Relaxed crystal structures

Y2ZrO5 (Pnma), relaxed in r2SCAN:
{"group": "Pnma", "cell": {"a": 7.522, "b": 10.806, "c": 5.371}, "sites": [["Y", "8d", 0.1253, 0.074, 0.2188], ["Zr", "4c", 0.3739, 0.25, 0.7533], ["O", "4c", 0.1219, 0.25, 0.9384], ["O", "8d", 0.0798, 0.6097, 0.4888], ["O", "8d", 0.1583, 0.5946, 0.9928]]}
